Relaxed structures from a DFT study of a free-standing (110) film of 8 cation layers cut from monoclinic (P21/c) HfO2; with 1 × (O replaced by NH) on each face per 38 Å² cell

They can include metastable forms, forms that only their symmetry keeps from distorting, and reference structures, such as a clean host or a free molecule. Many lattices were held, and may come from another functional. Learned potentials proposed many of the starting structures, and made any amorphous part.

A film (2 H, 16 Hf, 2 N and 30 O atoms), relaxed in r2SCAN+rVV10:
50
Lattice="5.2489 0 0 -0.8223 7.2154 0 0 0 28.7" pbc="T T F"
H 2.547 1.95 6.99
N 3.223 2.114 7.729
O 0.517 2 7.981
O 2.137 6.348 8.016
Hf 4.596 3.702 8.246
O -0.529 5.753 8.232
Hf 4.48 0.367 8.393
O 1.035 4.009 9.361
Hf 1.946 2.193 9.528
Hf 1.13 6.019 9.667
O 3.667 3.455 9.912
O 0.689 0.471 9.993
O 3.337 0.566 10.093
O 2.348 5.575 11.401
O -0.288 5.477 11.488
O 1.949 2.654 11.586
Hf 4.595 0.028 11.736
Hf 3.674 3.851 11.938
O 4.571 2.037 12.189
O 1.09 0.313 12.884
Hf 1.124 5.711 13.176
Hf 1.06 2.301 13.368
O 2.891 6.872 13.516
O -0.164 4.064 13.623
O 2.457 4.008 13.675
O 2.343 1.826 15.025
O 4.963 1.77 15.077
O 1.086 6.177 15.184
Hf 3.739 3.533 15.332
Hf 3.675 0.122 15.524
O 3.709 5.521 15.816
O 0.229 3.797 16.511
Hf 1.125 1.983 16.761
Hf 0.204 5.806 16.964
O 2.85 3.179 17.114
O 5.087 0.357 17.212
O 2.452 0.257 17.299
O 1.462 5.267 18.606
O 4.11 5.361 18.706
O 1.131 2.378 18.787
Hf 2.847 7.028 19.032
Hf 2.853 3.639 19.172
O 3.763 1.823 19.339
Hf 0.319 5.465 20.307
O 0.08 0.079 20.467
Hf 0.203 2.13 20.453
O 4.282 3.831 20.718
O 1.841 6.698 20.683
N 1.576 3.717 20.971
H 2.252 3.881 21.71

A film (2 H, 16 Hf, 2 N and 30 O atoms), relaxed in r2SCAN+rVV10:
50
Lattice="5.2489 0 0 -0.8223 7.2154 0 0 0 28.4" pbc="T T F"
H 0.377 5.946 6.995
O 0.538 1.986 7.624
O 3.27 2.043 7.577
N -0.45 5.746 7.568
O 2.184 6.259 7.804
Hf 4.604 3.648 7.931
Hf 4.493 0.351 8.065
O 0.935 3.957 9.139
Hf 1.96 2.17 9.188
Hf 1.126 5.981 9.421
O 3.543 3.601 9.561
O 0.666 0.429 9.652
O 3.313 0.552 9.805
O 2.312 5.568 11.134
O -0.322 5.485 11.189
O 1.963 2.598 11.273
Hf 4.563 0.03 11.435
Hf 3.644 3.843 11.611
O 4.585 2.053 11.828
O 1.047 0.308 12.596
Hf 1.09 5.714 12.889
Hf 1.044 2.304 13.049
O 2.848 6.901 13.211
O -0.186 4.058 13.313
O 2.436 4.004 13.356
O 2.316 1.832 14.72
O 4.938 1.777 14.767
O 1.07 6.172 14.891
Hf 3.715 3.538 15.021
Hf 3.65 0.132 15.223
O 3.692 5.531 15.497
O 0.195 3.802 16.213
Hf 1.098 1.992 16.454
Hf 0.174 5.813 16.664
O 2.819 3.194 16.805
O 5.059 0.365 16.907
O 2.424 0.267 16.996
O 1.431 5.276 18.305
O 4.078 5.371 18.403
O 1.107 2.382 18.484
Hf 2.816 7.039 18.731
Hf 2.823 3.648 18.866
O 3.738 1.833 19.031
Hf 0.288 5.475 20.004
Hf 0.175 2.139 20.148
O 0.047 0.088 20.167
O 4.253 3.84 20.413
O 1.806 6.713 20.38
N 1.547 3.728 20.666
H 2.223 3.889 21.405

A film (2 H, 16 Hf, 2 N and 30 O atoms), relaxed in r2SCAN+rVV10:
50
Lattice="5.2489 0 0 -0.8223 7.2154 0 0 0 28.6" pbc="T T F"
H 1.347 1.939 6.993
N 0.541 1.951 7.612
O 3.259 2.087 7.818
O 2.118 6.335 7.91
Hf 4.612 3.668 8.143
O -0.547 5.726 8.135
Hf 4.477 0.345 8.266
O 1.011 3.975 9.264
Hf 1.96 2.168 9.435
Hf 1.104 6.009 9.562
O 3.652 3.473 9.826
O 0.65 0.485 9.867
O 3.299 0.53 9.996
O 2.313 5.558 11.302
O -0.315 5.479 11.379
O 1.92 2.639 11.48
Hf 4.559 0.02 11.634
Hf 3.645 3.848 11.835
O 4.537 2.027 12.09
O 1.061 0.307 12.776
Hf 1.092 5.704 13.073
Hf 1.028 2.292 13.264
O 2.861 6.86 13.413
O -0.197 4.059 13.517
O 2.421 3.997 13.574
O 2.311 1.815 14.922
O 4.932 1.761 14.973
O 1.053 6.171 15.081
Hf 3.706 3.523 15.227
Hf 3.643 0.114 15.422
O 3.676 5.511 15.713
O 0.197 3.788 16.406
Hf 1.093 1.974 16.658
Hf 0.171 5.796 16.861
O 2.819 3.169 17.011
O 5.054 0.348 17.108
O 2.419 0.248 17.197
O 1.429 5.257 18.503
O 4.077 5.351 18.603
O 1.097 2.369 18.684
Hf 2.814 7.019 18.93
Hf 2.82 3.63 19.069
O 3.73 1.813 19.238
Hf 0.286 5.455 20.203
O 0.048 0.069 20.363
Hf 0.17 2.121 20.351
O 4.249 3.823 20.615
O 1.809 6.688 20.581
N 1.544 3.707 20.868
H 2.218 3.872 21.607
